Relaxed structures: Fm-3m VN(100) on R-3m PdCoO2(0001)

5 cells of VN(100) on 6 of PdCoO2(0001), with [011] along [1-210]; the film is strained by +1.0% and −2.8% in the plane and +0.7% along its normal. The learned potential PET-MAD placed the film on the substrate, for up to three pairs of terminations. DFT then relaxed up to 6 Å on each side of the interface, with the rest of the substrate held and the rest of the film rigid, and the same atoms of each slab alone.

The interface (12 Co, 30 N, 24 O, 12 Pd and 30 V atoms), relaxed in r2SCAN+rVV10:
108
Lattice="2.817 0 0 0 14.6377 0 0 0 35.84" pbc="T T F"
O 1.409 0.821 6.759
O 0.001 3.26 6.759
O 1.409 5.7 6.759
O 0.001 8.139 6.759
O 1.409 10.579 6.759
O 0.001 13.019 6.759
Co 0 1.634 7.626
Co 1.409 4.073 7.626
Co 0 6.513 7.626
Co 1.409 8.953 7.626
Co 0 11.392 7.626
Co 1.409 13.832 7.626
O 0.002 0.007 8.612
O 1.41 2.447 8.612
O 0.002 4.886 8.612
O 1.41 7.326 8.612
O 0.002 9.766 8.612
O 1.41 12.205 8.612
Pd 0.003 0.003 10.576
Pd 1.411 2.442 10.576
Pd 0.003 4.882 10.576
Pd 1.411 7.322 10.576
Pd 0.003 9.761 10.576
Pd 1.411 12.201 10.576
O 2.811 9.774 12.542
O 0.012 0.007 12.593
O 1.424 2.437 12.593
O 0.006 4.871 12.587
O 1.399 7.284 12.555
O 1.416 12.223 12.58
Co 1.412 5.684 13.548
Co 2.808 8.127 13.469
Co 1.402 10.578 13.504
Co 1.421 0.815 13.563
Co 0.016 3.251 13.557
Co 0.01 13.019 13.552
O 1.397 8.942 14.376
O 0.008 1.629 14.534
O 1.439 4.069 14.53
O 2.808 6.52 14.507
O 2.803 11.374 14.508
O 1.433 13.823 14.53
Pd 1.192 8.933 16.465
Pd 2.649 1.614 16.581
Pd 1.815 4.205 16.555
Pd 2.619 6.741 16.563
Pd 2.626 11.127 16.564
Pd 1.81 13.661 16.557
N 2.335 4.475 18.519
N 2.332 13.391 18.521
N 2.34 1.615 18.593
N 2.4 7.38 18.573
N 2.402 10.487 18.578
V 1.063 8.938 18.821
V 0.923 0.171 18.893
V 0.912 3.067 18.888
V 0.961 5.886 18.872
V 0.937 11.99 18.88
V 2.397 4.555 20.71
V 2.378 7.469 20.741
V 2.399 13.296 20.721
N 0.981 0.134 20.823
V 2.38 1.61 20.763
N 0.979 3.081 20.82
N 0.981 6.005 20.817
N 0.982 8.925 20.812
V 2.401 10.381 20.758
N 0.989 11.845 20.823
N 2.374 1.615 22.826
N 2.384 4.528 22.815
N 2.394 7.451 22.825
N 2.393 10.402 22.831
N 2.383 13.333 22.82
V 0.957 0.16 22.946
V 0.987 5.973 22.944
V 0.989 8.924 22.898
V 0.983 11.893 22.942
V 0.963 3.081 22.951
N 0.978 0.139 24.91
V 2.387 1.602 24.91
N 0.978 3.066 24.91
V 2.387 4.53 24.91
N 0.978 5.994 24.91
V 2.387 7.458 24.91
N 0.978 8.921 24.91
V 2.387 10.385 24.91
N 0.978 11.849 24.91
V 2.387 13.312 24.91
N 2.389 1.599 26.949
N 2.389 4.527 26.949
N 2.389 7.454 26.949
N 2.389 10.382 26.949
N 2.389 13.309 26.949
V 0.978 0.135 27.074
V 0.978 3.062 27.074
V 0.978 5.99 27.074
V 0.978 8.917 27.074
V 0.978 11.845 27.074
V 2.388 1.603 28.876
V 2.388 4.53 28.876
V 2.388 7.458 28.876
V 2.388 10.385 28.876
V 2.388 13.313 28.876
N 0.983 0.14 29.132
N 0.983 3.068 29.132
N 0.983 5.995 29.132
N 0.983 8.923 29.132
N 0.983 11.851 29.132

The strained slab of Fm-3m VN(100) alone (30 N and 30 V atoms), relaxed in r2SCAN+rVV10:
60
Lattice="2.817 0 0 0 14.6377 0 0 0 24" pbc="T T F"
N 2.22 4.295 6.699
N 2.221 7.21 6.72
N 2.223 10.14 6.725
N 2.224 13.064 6.712
N 2.222 1.361 6.752
V 0.81 2.852 7.001
V 0.812 5.75 6.991
V 0.814 8.674 7
V 0.817 11.605 6.996
V 0.817 14.522 7.004
V 2.223 1.348 8.833
V 2.225 4.266 8.806
V 2.223 7.205 8.82
V 2.221 10.145 8.819
V 2.22 13.06 8.814
N 0.815 2.812 8.937
N 0.815 5.736 8.922
N 0.813 8.674 8.93
N 0.812 11.603 8.931
N 0.813 14.521 8.938
N 2.222 1.357 10.966
N 2.221 4.287 10.952
N 2.222 7.21 10.954
N 2.223 10.137 10.959
N 2.223 13.063 10.955
V 0.814 2.822 11.087
V 0.812 5.742 11.088
V 0.814 8.667 11.086
V 0.815 11.596 11.088
V 0.814 14.519 11.084
V 2.223 1.357 13.045
N 0.814 2.82 13.045
V 2.223 4.284 13.045
N 0.814 5.748 13.045
V 2.223 7.212 13.045
N 0.814 8.675 13.045
V 2.223 10.139 13.045
N 0.814 11.603 13.045
V 2.223 13.067 13.045
N 0.814 14.53 13.045
N 2.225 1.353 15.084
N 2.225 4.281 15.084
N 2.225 7.208 15.084
N 2.225 10.136 15.084
N 2.225 13.063 15.084
V 0.814 2.816 15.209
V 0.814 5.744 15.209
V 0.814 8.671 15.209
V 0.814 11.599 15.209
V 0.814 14.527 15.209
V 2.224 1.357 17.011
V 2.224 4.284 17.011
V 2.224 7.212 17.011
V 2.224 10.139 17.011
V 2.224 13.067 17.011
N 0.819 2.822 17.267
N 0.819 5.75 17.267
N 0.819 8.677 17.267
N 0.819 11.605 17.267
N 0.819 14.532 17.267

The interface (12 Co, 30 N, 24 O, 12 Pd and 30 V atoms), relaxed in r2SCAN+rVV10:
108
Lattice="2.817 0 0 0 14.6377 0 0 0 35.84" pbc="T T F"
Pd 0.01 0.014 6.751
Pd 1.418 2.454 6.751
Pd 0.01 4.893 6.751
Pd 1.418 7.333 6.751
Pd 0.01 9.772 6.751
Pd 1.418 12.212 6.751
O 2.815 0.003 8.816
O 1.406 2.442 8.816
O 2.815 4.882 8.816
O 1.406 7.321 8.816
O 2.815 9.761 8.816
O 1.406 12.201 8.816
Co 1.405 0.815 9.755
Co 2.814 3.255 9.755
Co 1.405 5.695 9.755
Co 2.814 8.134 9.755
Co 1.405 10.574 9.755
Co 2.814 13.014 9.755
O 2.814 1.629 10.71
O 1.406 4.068 10.71
O 2.814 6.508 10.71
O 1.406 8.947 10.71
O 2.814 11.387 10.71
O 1.406 13.826 10.71
Pd 2.81 11.382 12.64
Pd 2.804 1.634 12.738
Pd 1.412 8.934 12.702
Pd 1.408 13.854 12.674
Pd 1.406 4.063 12.764
Pd 0 6.503 12.754
O 2.808 11.379 14.571
O 1.409 13.868 14.643
O 1.417 8.943 14.703
O 2.794 1.613 14.779
O 1.406 4.05 14.824
O 0.007 6.516 14.805
Co 1.388 12.198 15.466
Co 0.013 9.803 15.601
Co 0.01 14.599 15.662
Co 1.374 2.395 15.771
Co 0.012 4.887 15.789
Co 1.407 7.374 15.751
O 1.49 10.688 16.529
O 2.755 12.864 16.515
O 1.474 0.648 16.716
O 2.749 8.309 16.706
O 2.715 3.205 16.774
O 1.495 5.773 16.778
V 2.064 11.843 18.089
V 1.844 0.196 18.773
N 0.629 1.597 18.82
V 2.283 3.082 18.793
N 0.682 4.493 18.825
V 1.911 5.894 18.802
N 0.732 7.389 18.838
V 2.323 8.774 18.758
N 0.513 10.513 18.787
N 0.75 13.159 18.823
V 0.611 10.373 20.661
V 0.741 13.23 20.735
N 2.067 0.064 20.848
V 0.591 1.493 20.777
V 0.689 4.476 20.799
V 0.717 7.463 20.8
N 2.083 8.919 20.833
N 2.062 3.004 20.875
N 2.104 5.966 20.881
N 2.079 11.8 20.914
N 0.665 1.552 22.915
N 0.676 4.487 22.921
N 0.686 7.428 22.922
N 0.673 10.346 22.909
N 0.659 13.26 22.92
V 2.065 0.077 22.978
V 2.074 3.018 22.962
V 2.1 5.956 22.954
V 2.103 8.904 22.976
V 2.059 11.791 22.963
N 2.08 0.093 24.969
V 0.671 1.557 24.969
N 2.08 3.02 24.969
V 0.671 4.484 24.969
N 2.08 5.948 24.969
V 0.671 7.412 24.969
N 2.08 8.876 24.969
V 0.671 10.339 24.969
N 2.08 11.803 24.969
V 0.671 13.267 24.969
N 0.674 1.553 27.008
N 0.674 4.481 27.008
N 0.674 7.409 27.008
N 0.674 10.336 27.008
N 0.674 13.264 27.008
V 2.08 0.089 27.133
V 2.08 3.017 27.133
V 2.08 5.944 27.133
V 2.08 8.872 27.133
V 2.08 11.799 27.133
V 0.673 1.557 28.935
V 0.673 4.484 28.935
V 0.673 7.412 28.935
V 0.673 10.339 28.935
V 0.673 13.267 28.935
N 2.085 0.095 29.192
N 2.085 3.022 29.192
N 2.085 5.95 29.192
N 2.085 8.877 29.192
N 2.085 11.805 29.192
